Relaxed crystal structures

In4ON3 (P-43m), relaxed in r2SCAN+rVV10:
{"group": "P-43m", "cell": {"a": 5.022}, "sites": [["In", "4e", 0.2538, 0.2538, 0.2538], ["N", "3c", 0, 0.5, 0.5], ["O", "1a", 0, 0, 0]]}

In3SnO6 (Ia-3), relaxed in r2SCAN+rVV10:
{"group": "Ia-3", "cell": {"a": 10.204}, "sites": [["Sn", "8b", 0.25, 0.25, 0.25], ["In", "24d", 0.4681, 0, 0.25], ["O", "48e", 0.386, 0.1572, 0.38]]}

InSb2O6 (P42/mnm), relaxed in r2SCAN+rVV10:
{"group": "P4_2/mnm", "cell": {"a": 4.815, "c": 9.761}, "sites": [["In", "2a", 0, 0, 0], ["Sb", "4e", 0, 0, 0.3326], ["O", "4f", 0.3155, 0.3155, 0], ["O", "8j", 0.3004, 0.3004, 0.3255]]}

In2GaO4 (Fd-3m), relaxed in r2SCAN+rVV10:
{"group": "Fd-3m", "origin": 2, "cell": {"a": 8.963}, "sites": [["Ga", "8a", 0.125, 0.125, 0.125], ["In", "16d", 0.5, 0.5, 0.5], ["O", "32e", 0.25, 0.25, 0.25]]}

InW2O6 (Fm-3m), relaxed in r2SCAN+rVV10:
{"group": "Fm-3m", "cell": {"a": 7.751}, "sites": [["In", "4a", 0, 0, 0], ["W", "8c", 0.25, 0.25, 0.25], ["O", "24d", 0, 0.25, 0.25]]}

In2O2F (Ibca), relaxed in r2SCAN+rVV10:
{"group": "Ibca", "cell": {"a": 10.439, "b": 10.447, "c": 10.536}, "sites": [["In", "8b", 0.25, 0.25, 0.25], ["In", "8c", 0.4907, 0, 0.25], ["In", "8d", 0.25, 0.4907, 0], ["In", "8e", 0, 0.25, 0.4479], ["F", "16f", 0.4101, 0.1635, 0.3807], ["O", "16f", 0.3657, 0.3888, 0.1421], ["O", "16f", 0.142, 0.3861, 0.3742]]}

In16O19F5 (P1), relaxed in r2SCAN+rVV10:
{"group": "P1", "cell": {"a": 8.975, "b": 8.952, "c": 8.931, "alpha": 109.43, "beta": 109.54, "gamma": 109.64}, "sites": [["In", "1a", 0.5, 0.5, 0.5], ["In", "1a", 0.4999, 0.0013, -0.0025], ["In", "1a", -0.0004, 0.4995, -0.0011], ["In", "1a", -0.0108, -0.0161, 0.4882], ["In", "1a", 0.2468, 0.7152, 0.4609], ["In", "1a", 0.4595, 0.2436, 0.7131], ["In", "1a", 0.7159, 0.4765, 0.2421], ["In", "1a", 0.7532, 0.2842, 0.5338], ["In", "1a", 0.5419, 0.7524, 0.2814], ["In", "1a", 0.2812, 0.5346, 0.7526], ["In", "1a", 0.7439, 0.7833, 0.0242], ["In", "1a", 0.0085, 0.744, 0.787], ["In", "1a", 0.7873, 0.0105, 0.745], ["In", "1a", 0.2514, 0.2089, 0.9839], ["In", "1a", 0.9858, 0.2537, 0.2098], ["In", "1a", 0.211, 0.9876, 0.2529], ["O", "1a", 0.5267, 0.7691, 0.5299], ["O", "1a", 0.5322, 0.5248, 0.7712], ["O", "1a", 0.7684, 0.5333, 0.5206], ["O", "1a", 0.4746, 0.2295, 0.4656], ["O", "1a", 0.455, 0.4671, 0.2276], ["O", "1a", 0.2303, 0.4673, 0.4739], ["O", "1a", 0.7269, 0.998, 0.9572], ["O", "1a", 0.9562, 0.7274, 1.0045], ["O", "1a", 1.002, 0.9549, 0.7252], ["O", "1a", 0.2709, -0.0049, 0.0407], ["O", "1a", 0.0398, 0.2697, -0.0076], ["O", "1a", 0.0025, 0.0495, 0.2756], ["O", "1a", 0.9631, 0.5007, 0.2291], ["O", "1a", 0.2293, 0.9607, 0.4994], ["O", "1a", 0.5017, 0.2336, 0.9629], ["O", "1a", 0.0339, 0.4968, 0.7668], ["O", "1a", 0.7695, 0.0415, 0.5008], ["O", "1a", 0.4864, 0.7689, 0.0318], ["O", "1a", 0.766, 0.7283, 0.2513], ["F", "1a", 0.2438, 0.7792, 0.7204], ["F", "1a", 0.7212, 0.2472, 0.7808], ["F", "1a", 0.2124, 0.2687, 0.7419], ["F", "1a", 0.751, 0.2205, 0.274], ["F", "1a", 0.2787, 0.751, 0.2186]]}

In3SnO6 (R3), relaxed in r2SCAN+rVV10:
{"group": "R3", "cell": {"a": 5.552, "c": 14.527}, "sites": [["Sn", "3a", 0, 0, 0.357], ["In", "3a", 0, 0, 0.1405], ["In", "3a", 0, 0, 0.6433], ["In", "3a", 0, 0, 0.8618], ["O", "9b", 0.2894, 0.0022, 0.2548], ["O", "9b", 0.7073, 0.0136, 0.752]]}

In11HfSn4O24 (C2), relaxed in r2SCAN+rVV10:
{"group": "C2", "cell": {"a": 14.349, "b": 10.251, "c": 10.194, "beta": 134.6}, "sites": [["In", "2a", 0, 0, 0], ["In", "2a", 0, 0.4884, 0], ["In", "2b", 0, 0.9347, 0.5], ["In", "4c", 0.0254, 0.217, 0.2771], ["In", "4c", 0.0314, 0.7079, 0.7763], ["In", "4c", 0.243, 0.9636, 0.0186], ["In", "4c", 0.2472, 0.962, 0.5281], ["Hf", "2b", 0, 0.435, 0.5], ["Sn", "4c", 0.2287, 0.727, 0.2409], ["Sn", "4c", 0.2496, 0.2125, 0.2532], ["O", "4c", 0.0848, 0.8623, 0.9572], ["O", "4c", 0.1028, 0.5883, 0.2565], ["O", "4c", 0.1078, 0.083, 0.5046], ["O", "4c", 0.1128, 0.5841, 0.6933], ["O", "4c", 0.1136, 0.3344, 0.2016], ["O", "4c", 0.1234, 0.3751, 0.4807], ["O", "4c", 0.1229, 0.8021, 0.4845], ["O", "4c", 0.1252, 0.1297, 0.9886], ["O", "4c", 0.1258, 0.32, 0.7585], ["O", "4c", 0.1578, 0.0758, 0.2842], ["O", "4c", 0.1587, 0.8464, 0.7783], ["O", "4c", 0.1619, 0.58, 0.0297]]}

In3SnO6 (C2), no spin, relaxed in r2SCAN+rVV10:
{"group": "C2", "cell": {"a": 14.311, "b": 10.215, "c": 10.227, "beta": 134.74}, "sites": [["In", "2a", 0, 0, 0], ["In", "2a", 0, 0.4916, 0], ["In", "2b", 0, 0.9322, 0.5], ["In", "4c", 0.0273, 0.2173, 0.2772], ["In", "4c", 0.0327, 0.7076, 0.7784], ["In", "4c", 0.2455, 0.9633, 0.0232], ["In", "4c", 0.2476, 0.9618, 0.5294], ["In", "2b", 0, 0.4326, 0.5], ["Sn", "4c", 0.2359, 0.726, 0.2458], ["Sn", "4c", 0.25, 0.2122, 0.2519], ["O", "4c", 0.0865, 0.8616, 0.9607], ["O", "4c", 0.1052, 0.5919, 0.2585], ["O", "4c", 0.1076, 0.0811, 0.5049], ["O", "4c", 0.118, 0.5839, 0.7057], ["O", "4c", 0.1151, 0.3366, 0.1999], ["O", "4c", 0.1343, 0.3639, 0.4906], ["O", "4c", 0.1217, 0.8004, 0.4853], ["O", "4c", 0.1218, 0.1293, 0.9878], ["O", "4c", 0.1285, 0.3116, 0.7675], ["O", "4c", 0.1588, 0.0772, 0.2861], ["O", "4c", 0.1588, 0.8477, 0.7792], ["O", "4c", 0.1612, 0.577, 0.0299]]}

In3SnO6 (R-3), relaxed in r2SCAN+rVV10:
{"group": "R-3", "cell": {"a": 5.459, "c": 63.694}, "sites": [["In", "6c", "1/3", "2/3", 0.0052], ["In", "6c", 0, 0, 0.0327], ["In", "6c", "2/3", "1/3", 0.0438], ["In", "6c", "1/3", "2/3", 0.07], ["In", "6c", 0, 0, 0.0822], ["In", "6c", "1/3", "2/3", 0.1183], ["Sn", "6c", "2/3", "1/3", 0.1116], ["Sn", "6c", 0, 0, 0.1474], ["O", "18f", 0.3711, 0.3346, 0.0192], ["O", "18f", 0.2931, -0.0012, 0.0571], ["O", "18f", 0.014, 0.6408, 0.0944], ["O", "18f", 0.9698, 0.3127, 0.1299]]}

In3SnO6 (P-1), relaxed in r2SCAN+rVV10:
{"group": "P-1", "cell": {"a": 8.666, "b": 8.824, "c": 8.92, "alpha": 109.33, "beta": 108.85, "gamma": 109.11}, "sites": [["Sn", "1h", 0.5, 0.5, 0.5], ["Sn", "1d", 0.5, 0, 0], ["In", "1c", 0, 0.5, 0], ["In", "1b", 0, 0, 0.5], ["Sn", "2i", 0.2286, 0.717, 0.4641], ["In", "2i", 0.4701, 0.2547, 0.7171], ["In", "2i", 0.7113, 0.4625, 0.248], ["In", "2i", 0.7517, 0.7839, 0.0373], ["In", "2i", 0.0331, 0.7537, 0.7884], ["In", "2i", 0.7789, 0.0261, 0.7479], ["O", "2i", 0.5294, 0.758, 0.5453], ["O", "2i", 0.5505, 0.5431, 0.7662], ["O", "2i", 0.7666, 0.5613, 0.5375], ["O", "2i", 0.7197, 0.9882, 0.9509], ["O", "2i", 0.9594, 0.7352, 0.9976], ["O", "2i", 0.9993, 0.9585, 0.7308], ["O", "2i", 0.9335, 0.4739, 0.1995], ["O", "2i", 0.2459, 0.9828, 0.5094], ["O", "2i", 0.5015, 0.2262, 0.9571], ["O", "2i", 0.7703, 0.7228, 0.2613], ["O", "2i", 0.2893, 0.7926, 0.7523], ["O", "2i", 0.7281, 0.2601, 0.7657]]}
